Relaxed point defects in NaAsSeS (Cc)

Each is one defect in a periodic cell, named by the atoms that it adds and removes. Nearby atoms may have rearranged, and its site needn't be the most stable one. Unless it was free, the lattice is the bulk crystal's, which may come from another functional.

One S vacancy (As12Na12S11Se12, charge +2), relaxed in r2SCAN+rVV10:
47
Lattice="-4.2538 8.6034 -5.247 4.2538 8.6034 5.247 4.3045 0 -10.5667" pbc="T T T"
Se 1.518 6.926 -11.813
As 2.218 10.305 -11.833
Se 1.643 12.628 -11.601
Na 4.21 6.981 -10.609
S 4.221 9.926 -10.602
As 0.156 7.01 -9.746
Se 0.479 4.628 -9.098
Se 0.45 10.276 -9.022
Na 3.134 15.591 -7.962
Na 3.206 4.552 -7.88
Na 3.181 10.108 -7.912
S 3.453 7.305 -7.839
S 3.502 12.89 -7.837
As 5.505 7.415 -7.135
As 5.535 13.094 -7.074
As -0.919 10.222 -6.959
Se -0.594 6.923 -6.467
Se 5.834 9.779 -6.506
Se -0.605 12.625 -6.328
Na 2.117 7.07 -5.3
Na 2.155 12.844 -5.3
S 2.425 4.135 -5.208
S 2.373 9.947 -5.244
S 2.353 15.729 -5.24
Na 2.028 1.324 -5.088
As 4.401 9.884 -4.484
As -1.955 6.969 -4.406
As 4.413 4.059 -4.316
Se 4.743 7.481 -3.875
Se -1.628 4.565 -3.807
Se -1.631 10.284 -3.621
Na 1.147 10.131 -2.787
Na 1.068 4.371 -2.609
S 1.285 7.254 -2.561
Na 1.046 15.841 -2.648
S 1.286 1.523 -2.452
S 1.297 12.99 -2.544
As 3.332 7.336 -1.853
As 3.347 13.13 -1.803
Se 3.619 9.793 -1.234
Na 0.002 1.315 -0.039
Na 0.059 12.925 0.021
S 0.232 15.735 0.139
S 0.233 4.109 0.252
As 2.221 9.901 0.696
As 2.293 4.11 0.971
Se 2.549 7.588 1.341

One Se vacancy (As12Na12S12Se11, charge +2), loosely relaxed in r2SCAN+rVV10:
47
Lattice="-4.2538 8.6034 -5.247 4.2538 8.6034 5.247 4.3045 0 -10.5667" pbc="T T T"
Se 1.584 6.806 -11.748
As 1.085 10.312 -11.75
Se 1.578 12.683 -11.671
Na 4.29 1.366 -10.439
As 0.224 6.899 -9.679
Se 0.484 4.487 -9.085
Se 0.516 10.301 -9.057
Na 3.279 10.092 -7.986
Na 3.186 4.431 -7.899
S 3.479 7.248 -7.882
S 3.464 12.942 -7.854
Na 3.24 15.807 -7.886
S 3.528 1.579 -7.614
As 5.508 7.253 -7.124
As 5.493 13.005 -7.082
As -0.935 10.389 -6.967
Se 5.906 9.656 -6.589
Se -0.56 6.852 -6.456
Se -0.565 12.855 -6.403
Na 2.125 7.091 -5.339
S 2.436 9.913 -5.268
Na 2.178 12.821 -5.308
Na 2.058 1.293 -5.138
S 2.376 4.198 -5.139
S 2.424 15.674 -5.145
As 4.474 9.778 -4.542
As 4.374 4.224 -4.366
As -1.899 6.895 -4.395
Se 4.776 7.354 -3.885
Se -1.648 4.449 -3.821
Na 1.101 10.119 -2.753
Na 1.03 4.44 -2.617
S 1.318 7.273 -2.589
S 1.293 12.963 -2.573
Na 1.099 15.821 -2.609
S 1.289 1.598 -2.387
As 3.357 7.352 -1.844
As 3.332 13.041 -1.8
Se 3.684 9.794 -1.25
Na -0.06 7.126 -0.076
S 0.237 9.959 -0.024
Na 0.008 12.897 -0.008
S 0.295 4.283 0.171
S 0.306 15.742 0.154
As 2.248 9.824 0.716
As 2.294 4.534 0.884
Se 2.655 7.178 1.329

One Na vacancy (As12Na11S12Se12, charge -1), loosely relaxed in r2SCAN+rVV10:
47
Lattice="-4.2538 8.6034 -5.247 4.2538 8.6034 5.247 4.3045 0 -10.5667" pbc="T T T"
As 1.227 10.206 -12.358
Se 1.59 6.887 -11.715
Se 1.6 12.615 -11.732
Na 4.307 7.088 -10.554
Na 4.304 12.824 -10.557
As 0.183 6.976 -9.675
Se 0.513 4.577 -9.068
Se 0.543 10.308 -9.077
Na 3.25 4.372 -7.937
Na 3.276 10.118 -7.891
Na 3.25 15.91 -7.947
S 3.43 1.54 -7.789
S 3.453 7.271 -7.815
S 3.471 12.996 -7.814
As 5.508 7.384 -7.065
As -0.947 10.228 -7.056
As 5.52 13.083 -7.065
Se -0.575 6.898 -6.428
Se 5.945 9.743 -6.429
Se -0.573 12.616 -6.434
Na 2.176 1.371 -5.262
Na 2.154 7.095 -5.274
Na 2.157 12.826 -5.278
S 2.424 4.235 -5.166
S 2.416 9.961 -5.173
S 2.39 15.69 -5.17
As 4.481 9.839 -4.453
As 4.478 4.093 -4.431
As -2.04 6.971 -4.402
Se -1.705 10.271 -3.85
Se -1.638 4.547 -3.775
Se 4.765 7.446 -3.817
Na 1.023 10.128 -2.659
S 1.297 1.538 -2.572
Na 1.075 4.37 -2.618
Na 1.055 15.906 -2.597
S 1.31 7.271 -2.54
S 1.311 13.004 -2.536
As 3.355 7.364 -1.786
As 3.355 13.111 -1.782
Se 3.683 9.76 -1.188
S 0.22 4.247 0.091
S 0.249 9.958 0.113
S 0.204 15.643 0.096
As 2.234 4.07 0.845
As 2.295 9.842 0.868
Se 2.608 7.443 1.456

One As vacancy (As11Na12S12Se12, charge -3), loosely relaxed in r2SCAN+rVV10:
47
Lattice="-4.2538 8.6034 -5.247 4.2538 8.6034 5.247 4.3045 0 -10.5667" pbc="T T T"
Se 1.541 7.043 -11.697
Na 4.289 7.027 -10.533
Na 4.247 12.802 -10.534
Na 4.244 1.399 -10.44
As 0.167 7.052 -9.639
Se 0.545 10.363 -9.224
Se 0.545 4.638 -9.033
S 2.617 1.536 -8.159
Na 3.308 4.17 -7.91
Na 3.185 16.043 -7.909
S 3.463 7.166 -7.796
Na 3.181 10.088 -7.816
S 3.492 13.059 -7.775
As 5.482 7.25 -6.971
As -0.763 10.237 -7.032
As 5.52 13.163 -6.993
Se 5.851 4.345 -6.505
Se 5.873 9.855 -6.549
Se -0.524 12.657 -6.526
Se -0.586 6.936 -6.397
Na 2.201 1.447 -5.401
Na 2.142 7.206 -5.267
Na 2.161 12.757 -5.252
S 2.408 4.306 -5.183
S 2.376 15.7 -5.155
S 2.409 9.994 -5.135
As 4.509 4.228 -4.492
As -1.982 7.047 -4.351
As 4.742 9.803 -4.328
Se 4.754 7.292 -3.879
Se -1.662 10.152 -3.928
Se -1.662 4.59 -3.733
Na 1.033 10.09 -2.697
Na 1.115 4.325 -2.64
Na 1.049 15.9 -2.623
S 1.413 1.501 -2.538
S 1.308 7.219 -2.513
S 1.355 13.012 -2.477
As 3.373 7.292 -1.798
As 3.412 13.122 -1.747
Se 3.663 9.696 -1.1
S 0.312 4.196 0.099
S 0.236 15.692 0.135
S 0.228 9.892 0.168
As 2.369 3.871 0.879
As 2.261 9.708 0.962
Se 2.562 7.283 1.462

One As vacancy (As11Na12S12Se12, charge -1), loosely relaxed in r2SCAN+rVV10:
47
Lattice="-4.2538 8.6034 -5.247 4.2538 8.6034 5.247 4.3045 0 -10.5667" pbc="T T T"
Se 1.624 6.996 -11.777
Na 4.279 12.78 -10.592
Na 4.305 7.049 -10.523
S 4.396 4.196 -10.43
As 0.259 7.031 -9.744
Se 0.523 4.594 -9.169
Se 0.563 10.476 -9.15
S 3.861 1.504 -8.059
Na 3.321 15.903 -8.014
Na 3.21 4.308 -7.858
Na 3.204 10.103 -7.913
S 3.436 7.216 -7.772
S 3.496 13.027 -7.843
As -0.81 10.142 -7.102
As 5.531 13.111 -7.065
As 5.447 7.27 -6.936
Se -0.55 6.82 -6.511
Se 5.761 10.027 -6.49
Se 5.78 4.595 -6.358
Se -0.678 12.424 -6.179
Na 2.349 1.399 -5.382
Na 2.112 7.126 -5.254
Na 2.128 12.863 -5.338
S 2.464 15.738 -5.267
S 2.342 4.273 -5.156
S 2.374 9.991 -5.152
As 4.399 4.343 -4.381
As -1.934 6.961 -4.449
As 4.458 9.968 -4.447
Se 4.801 7.518 -3.874
Se -1.64 4.538 -3.817
Se -2.517 10.2 -3.149
Na 1.114 15.824 -2.739
S 1.393 1.482 -2.642
Na 1.092 4.345 -2.582
Na 1.148 10.073 -2.576
S 1.334 12.951 -2.578
S 1.38 7.225 -2.49
As 3.4 13.038 -1.858
As 3.455 7.302 -1.799
Se 3.736 9.673 -1.08
Na -0.067 1.302 -0.235
S 0.293 15.646 0.023
S 0.302 9.887 0.144
As 2.312 9.714 0.984
As 2.018 3.918 1.087
Se 2.562 7.283 1.521

One interstitial S atom (As12Na12S13Se12, charge -2), relaxed in r2SCAN+rVV10:
49
Lattice="-4.2538 8.6034 -5.247 4.2538 8.6034 5.247 4.3045 0 -10.5667" pbc="T T T"
As 1.428 10.207 -12.283
Se 1.572 7.01 -11.938
Se 1.623 12.659 -11.739
Na 4.265 1.348 -10.585
Na 4.161 7.045 -10.451
S 4.416 9.885 -10.344
As 0.148 7.374 -9.924
Se 0.617 5.08 -9.28
Se 0.442 10.3 -9.07
Na 3.167 15.812 -8.042
Na 3.192 4.294 -7.873
S 3.525 12.968 -7.878
S 3.65 1.453 -7.788
Na 3.13 10.064 -7.84
S 3.399 7.181 -7.679
As 5.607 13.146 -7.199
As -0.95 10.213 -7.006
As 5.427 7.373 -6.857
Se 5.805 9.785 -6.618
Se -0.586 7.364 -6.464
Se -0.608 12.725 -6.424
Na 2.048 1.479 -5.388
Na 2.227 12.917 -5.32
S 2.306 15.854 -5.32
Na 2.05 7.131 -5.171
S 2.412 4.275 -5.119
S 2.376 10.012 -5.054
As -1.96 7.101 -4.503
As 4.474 4.179 -4.383
As 4.432 9.683 -4.348
Se -1.605 4.573 -3.932
Se -1.558 10.265 -3.824
Se 4.617 7.055 -3.681
S 4.909 11.283 -2.726
Na 1.084 15.811 -2.718
Na 1.012 4.315 -2.621
S 1.536 12.924 -2.571
S 1.267 1.501 -2.546
Na 1.104 10.036 -2.52
S 1.171 7.13 -2.426
As 3.638 13.188 -1.975
As 3.209 7.121 -1.607
Se 3.487 9.473 -0.922
Na 0.075 12.8 -0.047
S 0.221 15.717 0.006
S 0.223 4.182 0.158
As 2.296 4.118 0.868
As 2.131 9.675 1.09
Se 2.466 7.262 1.591

One interstitial Se atom (As12Na12S12Se13, charge -2), loosely relaxed in r2SCAN+rVV10:
49
Lattice="-4.2538 8.6034 -5.247 4.2538 8.6034 5.247 4.3045 0 -10.5667" pbc="T T T"
As 1.468 10.201 -12.272
Se 1.565 7.023 -11.907
Se 1.639 12.663 -11.704
Na 4.251 1.356 -10.571
Na 4.174 7.048 -10.479
S 4.435 9.895 -10.346
As 0.145 7.392 -9.899
Se 0.606 5.074 -9.226
Se 0.442 10.297 -9.088
Na 3.159 15.829 -8.019
Na 3.255 4.325 -7.88
Na 3.119 10.063 -7.871
S 3.686 1.467 -7.763
S 3.526 12.973 -7.847
S 3.398 7.167 -7.708
As 5.606 13.158 -7.167
As -0.937 10.206 -6.993
As 5.424 7.332 -6.874
Se 5.8 9.749 -6.688
Se -0.627 7.356 -6.468
Se -0.613 12.714 -6.433
Na 2.078 1.457 -5.338
Na 2.217 12.911 -5.302
S 2.305 15.857 -5.305
Na 2.022 7.095 -5.209
S 2.432 4.259 -5.127
S 2.298 9.974 -5.109
As -1.982 7.129 -4.47
As 4.368 9.626 -4.458
As 4.49 4.194 -4.368
Se -1.618 4.6 -3.909
Se 4.632 7.096 -3.777
Se -1.532 10.28 -3.822
Se 4.962 11.234 -2.693
Na 1.039 15.827 -2.716
Na 1.014 4.307 -2.634
S 1.494 12.952 -2.557
S 1.273 1.5 -2.524
Na 1.137 10.047 -2.514
S 1.183 7.121 -2.447
As 3.579 13.257 -1.922
As 3.225 7.101 -1.64
Se 3.517 9.42 -0.933
Na 0.073 12.806 -0.019
S 0.205 15.729 0.032
S 0.235 4.185 0.148
As 2.304 4.134 0.869
As 2.146 9.689 1.105
Se 2.461 7.269 1.554

One interstitial Na atom (As12Na13S12Se12, charge +1), relaxed in r2SCAN+rVV10:
49
Lattice="-4.2538 8.6034 -5.247 4.2538 8.6034 5.247 4.3045 0 -10.5667" pbc="T T T"
As 1.266 10.246 -12.335
Se 1.541 6.927 -11.711
Se 1.619 12.613 -11.679
Na 4.277 7.112 -10.576
Na 4.322 12.778 -10.527
Na 2.368 2.973 -9.928
As 0.128 7.086 -9.675
Se 0.517 10.313 -9.093
Se 0.461 4.712 -8.962
S 3.459 1.559 -7.858
Na 3.229 10.135 -7.946
Na 3.171 15.87 -7.936
S 3.459 7.284 -7.833
S 3.431 13.005 -7.799
Na 3.326 4.572 -7.677
As 5.52 7.286 -7.13
As -0.88 10.216 -7.058
As 5.468 13.15 -7.071
Se 5.813 9.669 -6.535
Se -0.624 6.901 -6.372
Se -0.546 12.609 -6.408
Na 2.13 1.382 -5.306
Na 2.093 7.067 -5.278
S 2.316 9.912 -5.215
Na 2.165 12.839 -5.237
S 2.35 15.726 -5.19
S 2.406 4.22 -5.115
As 4.338 9.745 -4.477
As 4.458 4.113 -4.384
As -2.01 6.959 -4.334
Se 4.708 7.392 -3.882
Se -1.608 10.295 -3.773
Se -1.655 4.563 -3.747
S 1.33 1.527 -2.57
Na 1.082 4.388 -2.611
Na 1.09 10.118 -2.612
Na 1.05 15.838 -2.646
S 1.268 7.253 -2.541
S 1.285 12.993 -2.502
As 3.314 7.331 -1.81
As 3.305 13.12 -1.707
Se 3.681 9.721 -1.216
Na 0.244 1.129 -0.087
S 0.317 4.252 0.132
S 0.254 9.939 0.11
S 0.207 15.613 0.127
As 2.301 9.805 0.843
As 2.369 4.093 0.901
Se 2.609 7.39 1.395

One interstitial As atom (As13Na12S12Se12, charge +3), loosely relaxed in r2SCAN+rVV10:
49
Lattice="-4.2538 8.6034 -5.247 4.2538 8.6034 5.247 4.3045 0 -10.5667" pbc="T T T"
As 1.053 10.326 -12.381
Se 1.593 7.053 -11.801
Se 1.559 12.596 -11.694
Na 4.259 7.198 -10.58
S 4.347 4.197 -10.467
Na 4.338 12.729 -10.499
As 2.387 3.046 -9.925
As 0.205 7.2 -9.754
Se 0.514 10.348 -9.005
Se 0.642 4.771 -8.949
S 3.195 1.759 -8.08
Na 3.154 15.753 -7.993
Na 3.292 10.163 -7.915
S 3.506 7.365 -7.823
S 3.532 12.961 -7.707
Na 3.23 4.736 -7.567
As 5.565 7.233 -7.149
As -0.939 10.183 -7.022
As 5.561 13.243 -7.037
Se 5.938 9.638 -6.519
Se -0.587 6.882 -6.405
Se -0.699 12.615 -6.292
Na 2.07 1.399 -5.26
Na 2.092 7.141 -5.251
S 2.428 9.97 -5.183
Na 2.219 12.853 -5.208
S 2.431 15.765 -5.228
S 2.37 4.215 -5.078
As 4.446 9.696 -4.478
As 4.41 4.138 -4.356
As -1.995 6.905 -4.371
Se 4.728 7.334 -3.9
Se -1.618 4.515 -3.755
Se -1.756 10.267 -3.702
Na 1.052 4.394 -2.652
Na 1.078 15.79 -2.692
S 1.304 1.516 -2.589
Na 1.116 10.084 -2.608
S 1.278 7.232 -2.526
S 1.382 12.954 -2.487
As 3.327 7.3 -1.809
As 3.362 13.091 -1.645
Se 3.711 9.683 -1.24
Na 0.197 0.982 -0.196
S 0.293 9.948 0.12
S 0.221 15.524 0.1
As 2.339 9.735 0.822
As 2.247 4.032 0.965
Se 2.62 7.282 1.358

S in place of one As atom (As11Na12S13Se12, charge +1), loosely relaxed in r2SCAN+rVV10:
48
Lattice="-4.2538 8.6034 -5.247 4.2538 8.6034 5.247 4.3045 0 -10.5667" pbc="T T T"
S 1.273 10.409 -12.467
Se 1.572 12.649 -11.76
Se 1.579 6.87 -11.713
Na 4.275 7.119 -10.561
As 0.187 6.975 -9.673
Se 0.48 4.576 -9.089
Se 0.524 10.361 -9.078
Na 3.152 4.477 -7.937
Na 3.247 10.101 -7.906
Na 3.238 15.76 -7.917
S 3.633 1.58 -7.783
S 3.447 7.25 -7.806
S 3.471 12.944 -7.81
As 5.5 7.284 -7.084
As 5.521 13.074 -7.074
As -0.9 10.246 -7.043
Se -0.573 6.866 -6.416
Se 5.833 9.662 -6.429
Se -0.581 12.638 -6.405
Na 2.139 7.094 -5.255
Na 2.15 12.823 -5.273
Na 2.155 1.318 -5.213
S 2.368 4.192 -5.184
S 2.386 9.942 -5.161
S 2.399 15.696 -5.191
As 4.396 4.137 -4.436
As -1.957 6.943 -4.369
As 4.422 9.844 -4.401
Se -1.63 4.545 -3.8
Se 4.77 7.454 -3.806
Se -1.661 10.35 -3.732
Na 1.059 4.406 -2.632
Na 1.13 10.119 -2.591
Na 1.083 15.85 -2.635
S 1.311 1.545 -2.533
S 1.314 7.256 -2.512
S 1.278 12.993 -2.537
As 3.363 7.361 -1.773
As 3.328 13.09 -1.802
Se 3.701 9.741 -1.138
Na 0.004 1.31 -0.066
Na 0.036 12.813 0.029
S 0.2 4.215 0.112
S 0.25 9.948 0.116
S 0.249 15.681 0.127
As 2.233 4.19 0.842
As 2.281 9.818 0.892
Se 2.609 7.385 1.452

Se in place of one As atom (As11Na12S12Se13, charge +1), loosely relaxed in r2SCAN+rVV10:
48
Lattice="-4.2538 8.6034 -5.247 4.2538 8.6034 5.247 4.3045 0 -10.5667" pbc="T T T"
Se 1.29 10.31 -12.396
Se 1.592 6.896 -11.708
Se 1.588 12.677 -11.712
Na 4.299 7.094 -10.558
As 0.184 6.98 -9.671
Se 0.481 4.582 -9.081
Se 0.522 10.34 -9.068
Na 3.165 4.466 -7.923
Na 3.242 10.111 -7.908
Na 3.231 15.781 -7.909
S 3.516 1.55 -7.816
S 3.455 7.256 -7.813
S 3.478 12.965 -7.814
As 5.503 7.311 -7.074
As 5.519 13.096 -7.063
As -0.913 10.243 -7.04
Se 5.843 9.695 -6.457
Se -0.571 6.884 -6.423
Se -0.571 12.638 -6.419
Na 2.143 7.101 -5.263
Na 2.153 12.83 -5.275
Na 2.138 1.348 -5.223
S 2.369 4.21 -5.169
S 2.383 9.952 -5.169
S 2.395 15.706 -5.179
As 4.39 4.125 -4.405
As -1.958 6.945 -4.376
As 4.426 9.833 -4.429
Se -1.635 4.551 -3.784
Se 4.759 7.448 -3.802
Se -1.62 10.294 -3.819
Na 1.06 4.402 -2.622
Na 1.126 10.118 -2.612
Na 1.076 15.849 -2.632
S 1.302 1.539 -2.53
S 1.314 7.255 -2.519
S 1.292 12.996 -2.539
As 3.356 7.36 -1.766
As 3.336 13.098 -1.791
Se 3.697 9.752 -1.164
Na -0.007 1.311 -0.056
Na 0.049 12.816 0.028
S 0.228 4.195 0.132
S 0.231 9.943 0.103
S 0.247 15.679 0.129
As 2.267 4.154 0.846
As 2.271 9.817 0.861
Se 2.602 7.399 1.457

Na in place of one As atom (As11Na13S12Se12, charge -2), loosely relaxed in r2SCAN+rVV10:
48
Lattice="-4.2538 8.6034 -5.247 4.2538 8.6034 5.247 4.3045 0 -10.5667" pbc="T T T"
Na 1.162 10.088 -12.219
Se 1.58 6.976 -11.637
Na 4.327 6.997 -10.521
Na 4.272 12.805 -10.521
Na 4.247 1.365 -10.409
As 0.171 6.998 -9.602
Se 0.593 10.412 -9.21
Se 0.548 4.597 -9.031
S 2.943 1.449 -7.984
Na 3.28 4.16 -7.91
Na 3.202 10.09 -7.852
Na 3.164 15.952 -7.892
S 3.455 7.207 -7.803
S 3.479 13.007 -7.768
As 5.474 7.32 -6.994
As -0.787 10.228 -7.042
As 5.513 13.102 -7.009
Se 5.873 4.369 -6.472
Se 5.852 9.885 -6.503
Se -0.497 12.635 -6.509
Se -0.574 6.89 -6.372
Na 2.191 1.436 -5.362
Na 2.149 7.167 -5.269
S 2.419 4.318 -5.167
Na 2.168 12.779 -5.234
S 2.463 9.981 -5.132
S 2.384 15.672 -5.114
As 4.506 4.248 -4.463
As 4.603 9.869 -4.365
As -1.977 6.976 -4.328
Se -1.531 10.146 -4.027
Se 4.752 7.403 -3.878
Se -1.638 4.534 -3.729
Na 1.072 10.091 -2.674
Na 1.134 4.339 -2.631
Na 1.071 15.869 -2.593
S 1.403 1.494 -2.521
S 1.31 7.234 -2.515
S 1.355 12.978 -2.47
As 3.375 7.327 -1.81
As 3.408 13.092 -1.738
Se 3.672 9.707 -1.099
S 0.361 4.177 0.108
S 0.195 9.89 0.13
S 0.25 15.659 0.147
As 2.413 3.906 0.873
As 2.232 9.741 0.922
Se 2.585 7.35 1.494

As in place of one S atom (As13Na12S11Se12, charge -1), relaxed in r2SCAN+rVV10:
48
Lattice="-4.2538 8.6034 -5.247 4.2538 8.6034 5.247 4.3045 0 -10.5667" pbc="T T T"
As 0.911 10.219 -12.403
Se 1.584 6.891 -11.698
Se 1.581 12.81 -11.723
Na 4.312 7.084 -10.551
Na 4.279 12.804 -10.554
As 0.174 6.973 -9.662
Se 0.53 10.301 -9.113
Se 0.535 4.57 -9.046
As 3.097 1.546 -7.949
Na 3.271 4.5 -7.897
Na 3.227 10.12 -7.913
Na 3.228 15.768 -7.908
S 3.455 7.292 -7.809
S 3.492 12.961 -7.783
As 5.498 7.366 -7.034
As -0.818 10.264 -7.026
As 5.543 13.086 -7.036
Se 5.847 9.816 -6.458
Se -0.534 12.665 -6.472
Se -0.565 6.894 -6.418
Na 2.148 7.103 -5.267
Na 2.159 12.802 -5.255
Na 2.142 1.371 -5.172
S 2.4 4.266 -5.172
S 2.387 9.951 -5.174
S 2.378 15.663 -5.156
As 4.472 4.148 -4.459
As -1.972 6.98 -4.374
As 4.448 9.839 -4.428
Se 4.761 7.409 -3.858
Se -1.637 10.267 -3.881
Se -1.63 4.572 -3.767
Na 1.108 4.365 -2.622
Na 1.036 10.106 -2.641
Na 1.08 15.85 -2.622
S 1.362 1.511 -2.508
S 1.319 7.249 -2.526
S 1.34 12.978 -2.51
As 3.373 7.344 -1.798
As 3.388 13.089 -1.763
Se 3.694 9.736 -1.155
Na 0.048 1.361 -0.051
S 0.278 4.229 0.127
S 0.242 9.936 0.117
S 0.242 15.665 0.114
As 2.33 4.028 0.879
As 2.279 9.809 0.883
Se 2.604 7.41 1.476

As in place of one Se atom (As13Na12S12Se11, charge -1), loosely relaxed in r2SCAN+rVV10:
48
Lattice="-4.2538 8.6034 -5.247 4.2538 8.6034 5.247 4.3045 0 -10.5667" pbc="T T T"
As 1.269 10.069 -12.39
Se 1.585 6.901 -11.754
Se 1.642 12.531 -11.776
Na 4.226 1.389 -10.604
Na 4.302 7.077 -10.552
Na 4.326 12.879 -10.516
As 0.2 7.031 -9.707
Se 0.511 10.255 -9.106
Se 0.497 4.649 -8.973
S 3.445 1.45 -7.877
Na 3.271 4.334 -7.928
Na 3.195 10.106 -7.913
Na 3.209 15.795 -7.926
S 3.457 7.232 -7.812
S 3.454 12.96 -7.817
As 5.517 7.342 -7.078
As -0.911 10.244 -7.055
As 5.542 13.024 -7.099
Se 5.807 9.778 -6.515
Se -0.62 7.137 -6.398
Se -0.582 12.622 -6.406
Na 2.176 1.385 -5.315
Na 2.152 7.109 -5.264
Na 2.174 12.865 -5.251
S 2.458 4.233 -5.186
S 2.391 15.719 -5.185
S 2.402 9.992 -5.141
As 4.53 4.051 -4.488
As -2.072 7.353 -4.374
As 4.462 9.883 -4.431
Se 4.752 7.486 -3.806
As -1.549 9.966 -3.831
Se -1.663 4.334 -3.75
Na 1.07 4.383 -2.667
Na 1.038 15.885 -2.664
S 1.299 1.527 -2.559
Na 1.135 10.17 -2.577
S 1.325 7.28 -2.506
S 1.314 13.064 -2.486
As 3.362 7.441 -1.749
As 3.33 13.286 -1.675
Se 3.686 9.846 -1.134
S 0.215 4.167 0.069
S 0.231 9.964 0.132
S 0.164 15.8 0.071
As 2.24 3.799 0.831
As 2.255 9.845 0.927
Se 2.578 7.333 1.462

As in place of one Na atom (As13Na11S12Se12, charge +2), loosely relaxed in r2SCAN+rVV10:
48
Lattice="-4.2538 8.6034 -5.247 4.2538 8.6034 5.247 4.3045 0 -10.5667" pbc="T T T"
As 1.165 10.154 -12.338
Se 1.569 6.871 -11.732
Se 1.505 12.53 -11.722
Na 4.282 7.151 -10.561
Na 4.234 12.774 -10.604
As 0.178 6.993 -9.682
Se 0.478 4.603 -9.073
Se 0.373 10.259 -9.016
S 3.422 1.494 -8.011
Na 3.239 10.134 -7.953
Na 3.173 4.435 -7.916
S 3.421 13.014 -7.876
Na 3.174 15.809 -7.88
S 3.606 7.294 -7.754
As 5.665 7.273 -7.077
As 5.466 13.101 -7.126
As -0.828 10.281 -6.88
Se -0.551 6.943 -6.449
Se 6.097 9.692 -6.361
Se -0.612 12.686 -6.428
Na 2.091 1.313 -5.306
Na 2.183 7.093 -5.281
Na 2.161 12.847 -5.29
S 2.301 4.133 -5.197
S 2.578 9.968 -5.191
S 2.386 15.719 -5.178
As 4.337 4.056 -4.432
As -1.768 7.071 -4.345
As 4.563 9.776 -4.331
Se -1.75 4.662 -3.888
Se -1.752 10.24 -3.857
Se 4.763 7.36 -3.83
Na 0.992 4.429 -2.692
Na 1.143 10.137 -2.658
Na 1.093 15.842 -2.681
S 1.288 7.281 -2.551
S 1.265 13.038 -2.541
S 1.249 1.5 -2.2
As 3.336 7.353 -1.801
As 3.322 13.121 -1.806
Se 3.693 9.748 -1.211
As 0.128 1.259 0.067
S 0.149 4.103 0.058
S 0.275 9.96 0.11
S 0.346 16.042 0.173
As 2.189 4.12 0.827
As 2.319 9.817 0.845
Se 2.656 7.396 1.39
